Relaxed crystal structures

Cd2TiSn2O8 (C2/m), relaxed in r2SCAN:
{"group": "C2/m", "cell": {"a": 10.823, "b": 6.316, "c": 5.196, "beta": 106.77}, "sites": [["Cd", "4i", 0.7153, 0, 0.626], ["Ti", "2c", 0, 0, 0.5], ["Sn", "4g", 0, 0.2583, 0], ["O", "8j", 0.1088, 0.2162, 0.3955], ["O", "4i", 0.0988, 0, 0.8861], ["O", "4i", 0.6092, 0, 0.9273]]}

Ba2Ti3O8 (Cmmm), relaxed in r2SCAN:
{"group": "Cmmm", "cell": {"a": 4.028, "b": 20.366, "c": 3.892}, "sites": [["Ba", "4j", 0, 0.4001, 0.5], ["Ti", "2a", 0, 0, 0], ["Ti", "4i", 0, 0.1959, 0], ["O", "2b", 0.5, 0, 0], ["O", "2d", 0, 0, 0.5], ["O", "4i", 0, 0.0985, 0], ["O", "4j", 0, 0.1896, 0.5], ["O", "4i", 0, 0.294, 0]]}

Ba2Zr2TiO8 (Cm), relaxed in r2SCAN:
{"group": "Cm", "cell": {"a": 4.175, "b": 21.276, "c": 4.086, "beta": 89.74}, "sites": [["Ba", "4b", 0.5, 0.0926, 0.5], ["Ti", "2a", 0.0224, 0, 0.0225], ["Zr", "4b", -0.0076, 0.1913, -0.0071], ["O", "2a", 0.462, 0, 0.9923], ["O", "2a", 0.9849, 0, 0.4749], ["O", "4b", 0.9766, 0.0915, 0.9874], ["O", "4b", 0.9961, 0.1786, 0.4912], ["O", "4b", 0.4925, 0.2061, 0.9912]]}

Sr4Zr3Ti3O16 (I-4m2), relaxed in r2SCAN:
{"group": "I-4m2", "cell": {"a": 3.961, "c": 42.763}, "sites": [["Sr", "4e", 0, 0, 0.4551], ["Sr", "4e", 0, 0, 0.3663], ["Ti", "2a", 0, 0, 0], ["Ti", "4e", 0, 0, 0.0911], ["Zr", "4e", 0, 0, 0.187], ["Zr", "2c", 0, 0.5, 0.25], ["O", "4e", 0, 0, 0.0453], ["O", "4e", 0, 0, 0.136], ["O", "4e", 0, 0, 0.2376], ["O", "4f", 0, 0.5, 0.0001], ["O", "4f", 0, 0.5, 0.0912], ["O", "4f", 0, 0.5, 0.9099], ["O", "4f", 0, 0.5, 0.1986], ["O", "4f", 0, 0.5, 0.8237]]}

Sr4Zr3Ti3O16 (C2), relaxed in r2SCAN:
{"group": "C2", "cell": {"a": 5.621, "b": 5.639, "c": 21.471, "beta": 97.8}, "sites": [["Sr", "4c", 0.0455, 0.5015, 0.0902], ["Sr", "4c", 0.1295, 0.5, 0.2686], ["Ti", "2a", 0, 0.0057, 0], ["Ti", "4c", 0.0916, 0.0041, 0.1823], ["Zr", "4c", 0.1852, 0.9918, 0.3742], ["Zr", "2b", 0, 0.2419, 0.5], ["O", "4c", 0.0477, 0.9741, 0.0908], ["O", "4c", 0.1477, 0.974, 0.2725], ["O", "4c", 0.2383, 0.993, 0.4757], ["O", "4c", 0.7525, 0.2281, 0.0002], ["O", "4c", 0.846, 0.2283, 0.1827], ["O", "4c", 0.3397, 0.2302, 0.1806], ["O", "4c", 0.9447, 0.2411, 0.3969], ["O", "4c", 0.4167, 0.2487, 0.3535]]}

Sr2ZrTi2O8 (P1), relaxed in r2SCAN:
{"group": "P1", "cell": {"a": 3.94, "b": 3.966, "c": 31.44, "alpha": 93.29, "beta": 89.95, "gamma": 89.86}, "sites": [["Sr", "1a", 0.5, 0.5325, 0.0649], ["Sr", "1a", 0.5043, 0.582, 0.1892], ["Sr", "1a", 0.5042, 0.6378, 0.3129], ["Sr", "1a", 0.5034, 0.694, 0.4364], ["Sr", "1a", 0.5024, 0.7485, 0.5596], ["Sr", "1a", 0.504, 0.795, 0.681], ["Ti", "1a", -0.0028, 0.0204, 0.0048], ["Ti", "1a", 0.0072, 0.0591, 0.1277], ["Ti", "1a", 0.0082, 0.1138, 0.2512], ["Ti", "1a", 0.0075, 0.17, 0.3748], ["Ti", "1a", 0.0064, 0.2259, 0.4985], ["Ti", "1a", 0.0048, 0.2781, 0.6225], ["Zr", "1a", -0.0016, 0.3212, 0.7533], ["Zr", "1a", 0.498, 0.3604, 0.84], ["Zr", "1a", 0.497, 0.8973, 0.9262], ["O", "1a", 0.9911, -0.0069, 0.0655], ["O", "1a", 0.9876, 0.0544, 0.1892], ["O", "1a", 0.9862, 0.1115, 0.3128], ["O", "1a", 0.9853, 0.1682, 0.4364], ["O", "1a", 0.9845, 0.2257, 0.56], ["O", "1a", 0.981, 0.2873, 0.6837], ["O", "1a", 0.4964, 0.965, 0.9971], ["O", "1a", 0.4893, 0.0297, 0.1269], ["O", "1a", 0.4878, 0.0867, 0.2509], ["O", "1a", 0.4868, 0.1434, 0.3746], ["O", "1a", 0.4861, 0.2, 0.4982], ["O", "1a", 0.4864, 0.2571, 0.6226], ["O", "1a", 0.9974, 0.4659, 0.0096], ["O", "1a", 0.9912, 0.5265, 0.1278], ["O", "1a", 0.9901, 0.5839, 0.251], ["O", "1a", 0.9893, 0.6406, 0.3746], ["O", "1a", 0.9886, 0.6973, 0.4981], ["O", "1a", 0.9899, 0.7546, 0.6211], ["O", "1a", 0.0063, 0.8138, 0.7387], ["O", "1a", 0.499, 0.3259, 0.7693], ["O", "1a", -0.0018, 0.354, 0.8225], ["O", "1a", 0.4982, 0.8686, 0.8574], ["O", "1a", 0.4969, 0.3922, 0.9084], ["O", "1a", -0.0032, 0.9233, 0.9421]]}

BaSrZrTi2O8 (C2), relaxed in r2SCAN:
{"group": "C2", "cell": {"a": 5.664, "b": 5.691, "c": 21.138, "beta": 98.08}, "sites": [["Sr", "4c", 0.0482, 0.5015, 0.0914], ["Ba", "4c", 0.1452, 0.4888, 0.2771], ["Ti", "2a", 0, 0.0064, 0], ["Ti", "4c", 0.0972, 0.0045, 0.1839], ["Zr", "4c", 0.2018, 0.985, 0.3844], ["Ti", "2b", 0, 0.1875, 0.5], ["O", "4c", 0.048, 0.9677, 0.0918], ["O", "4c", 0.1469, 0.9789, 0.2784], ["O", "4c", 0.2367, 0.9806, 0.4863], ["O", "4c", 0.754, 0.2234, 0.0002], ["O", "4c", 0.8495, 0.224, 0.1834], ["O", "4c", 0.3401, 0.224, 0.1813], ["O", "4c", 0.9537, 0.2273, 0.4055], ["O", "4c", 0.4385, 0.2343, 0.3667]]}

Sr2ZrTi2O8 (C2), relaxed in r2SCAN:
{"group": "C2", "cell": {"a": 5.582, "b": 5.597, "c": 21.181, "beta": 98.06}, "sites": [["Sr", "4c", 0.0478, 0.5015, 0.0918], ["Sr", "4c", 0.1382, 0.5012, 0.2731], ["Ti", "2a", 0, 0.0055, 0], ["Ti", "4c", 0.0963, 0.0038, 0.1859], ["Zr", "4c", 0.1963, 0.9959, 0.3821], ["Ti", "2b", 0, 0.2065, 0.5], ["O", "4c", 0.0498, 0.9813, 0.0925], ["O", "4c", 0.1527, 0.9805, 0.2777], ["O", "4c", 0.238, 0.9925, 0.485], ["O", "4c", 0.7514, 0.2334, 0.0002], ["O", "4c", 0.8498, 0.2341, 0.1862], ["O", "4c", 0.3454, 0.2356, 0.1839], ["O", "4c", 0.9504, 0.2396, 0.4055], ["O", "4c", 0.4256, 0.2517, 0.3596]]}

Sr6Hf4Ti5O24 (Cm), relaxed in r2SCAN:
{"group": "Cm", "cell": {"a": 3.97, "b": 63.182, "c": 3.953, "beta": 89.84}, "sites": [["Sr", "4b", 0.511, 0.0306, 0.4984], ["Sr", "4b", 0.5094, 0.0918, 0.4983], ["Sr", "4b", 0.5, 0.1522, 0.5], ["Ti", "2a", 0.0151, 0, 0.0023], ["Ti", "4b", 0.0146, 0.0614, 0.0022], ["Ti", "4b", 0.0107, 0.1229, 0.0015], ["Hf", "4b", 0.9931, 0.1872, 0.9934], ["Hf", "4b", 0.992, 0.2291, 0.4936], ["O", "2a", 0.4857, 0, 0.9811], ["O", "2a", 0.9891, 0, 0.4779], ["O", "4b", 0.9847, 0.0307, 0.9767], ["O", "4b", 0.4858, 0.0613, 0.9813], ["O", "4b", 0.9891, 0.0614, 0.4781], ["O", "4b", 0.9855, 0.092, 0.9767], ["O", "4b", 0.4864, 0.1223, 0.9834], ["O", "4b", 0.9889, 0.123, 0.4792], ["O", "4b", 0.9907, 0.1534, 0.9746], ["O", "4b", 0.4924, 0.1807, 0.0008], ["O", "4b", 0.9912, 0.1946, 0.4941], ["O", "4b", 0.9928, 0.2211, 0.9936], ["O", "4b", 0.4921, 0.2373, 0.4936]]}

In4TiO8 (R3), relaxed in r2SCAN:
{"group": "R3", "cell": {"a": 14.069, "c": 8.825}, "sites": [["Ti", "9b", 0.775, 0.0086, 0.979], ["In", "9b", 0.2233, 0.9914, 0.0132], ["In", "9b", 0.108, 0.181, 0.6395], ["In", "9b", 0.895, 0.8184, 0.3489], ["In", "9b", 0.6694, 0.8378, 0.3252], ["O", "9b", 0.8871, 0.0676, 0.1131], ["O", "9b", 0.8213, 0.9179, 0.8747], ["O", "9b", 0.8397, 0.9351, 0.3868], ["O", "9b", 0.1658, 0.065, 0.6043], ["O", "9b", 0.1875, 0.3192, 0.0848], ["O", "9b", 0.8273, 0.6834, 0.8986], ["O", "9b", 0.713, -0.0025, 0.7225], ["O", "9b", 0.2736, 0.0016, 0.2532]]}

Ba8Ti3Ta4O24 (P-3m1), relaxed in r2SCAN:
{"group": "P-3m1", "cell": {"a": 5.733, "c": 18.818}, "sites": [["Ba", "2d", "1/3", "2/3", 0.9402], ["Ba", "2c", 0, 0, 0.1824], ["Ba", "2d", "1/3", "2/3", 0.316], ["Ba", "2d", "1/3", "2/3", 0.5427], ["Ti", "1a", 0, 0, 0], ["Ti", "2d", "1/3", "2/3", 0.1224], ["Ta", "2d", "1/3", "2/3", 0.7515], ["Ta", "2c", 0, 0, 0.3814], ["O", "6i", 0.1665, 0.8335, 0.0609], ["O", "6i", 0.4993, 0.5007, 0.1821], ["O", "6i", 0.8318, 0.1682, 0.3034], ["O", "6i", 0.1645, 0.8355, 0.4273]]}
